Crystal record: Hf6CuAg5 (Cmm2)

This crystal was modelled from HfCu (P4/nmm; itself a constructed crystal) by replacing 83.3% of the Cu by Ag in an ordered pattern.

r2SCAN: meta-GGA DFT (our DFT code), gave the structure
PBEsol: plane-wave DFT (our DFT code), relaxed for itself
PET-MAD-S 1.6: machine-learned potential, relaxed for itself

Computing times, on virtual CPUs of a shared AMD EPYC server
Method | k-points | One run
r2SCAN (our DFT code) | 7×5×7 | 2 min on 2 CPUs
PBEsol (our DFT code) | 7×5×7 | 3.3 min on 1 CPU
v2-sregTM (VASP) | 7×5×7 | not given
r2SCAN+rVV10+SOC (our DFT code) | 7×5×7 | 2.5 min on 8 CPUs
PET-MAD-S 1.6 | n/a | under 1 s on 1 CPU
One run is the wall time to compute the 12-atom cell from scratch, at fixed geometry with those k-points, plus any analysis of its bands, orbitals and charges, which differs between methods.

The density of states is a broadened average over interpolated bands, and can be 20% or more from the value at the Fermi level itself. The k-mesh alone can make changes of about 3% in the density of states, so its trend here is hardly resolved.

The crystal is orthorhombic (Cmm2). Its primitive cell in POSCAR format:
Hf6CuAg5
1.0
-3.4004 -3.4004 0
0 0 -6.5452
6.797 -3.3967 0
Ag Cu Hf
5 1 6
Direct
0.8383 0.389 0.1767
0.1617 0.389 0.8233
0.5 0.3934 0.5
0.6687 0.6125 0.8373
0.3313 0.6125 0.1627
0 0.6208 0.5
0.8366 0.8537 0.1732
0.1634 0.8537 0.8268
0.5 0.8521 0.5
0.6676 0.1403 0.8352
0 0.1427 0.5
0.3324 0.1403 0.1648

Property | r2SCAN | PBEsol | PET-MAD-S 1.6
Formation energy (eV/atom) | −0.103 | −0.136 | −0.102
Volume per atom (Å³) | 18.91 | 18.44 | 18.89
Bulk modulus (GPa) | n/a | 133 | 116
Density of states within 0.4 eV of E_F (states/eV per atom) | 0.49 | 0.51 | n/a
Shear modulus (GPa) | n/a | 58 | 49
Debye temperature from elasticity (K) | n/a | 272 | 251

It has no band gap in r2SCAN, and the states at the Fermi level are mainly Hf d.

At 0 K, r2SCAN finds no imaginary vibration at the zone centre. Its r2SCAN energy of mixing from HfCu and HfAg in the P4/nmm structure is +13 meV/atom.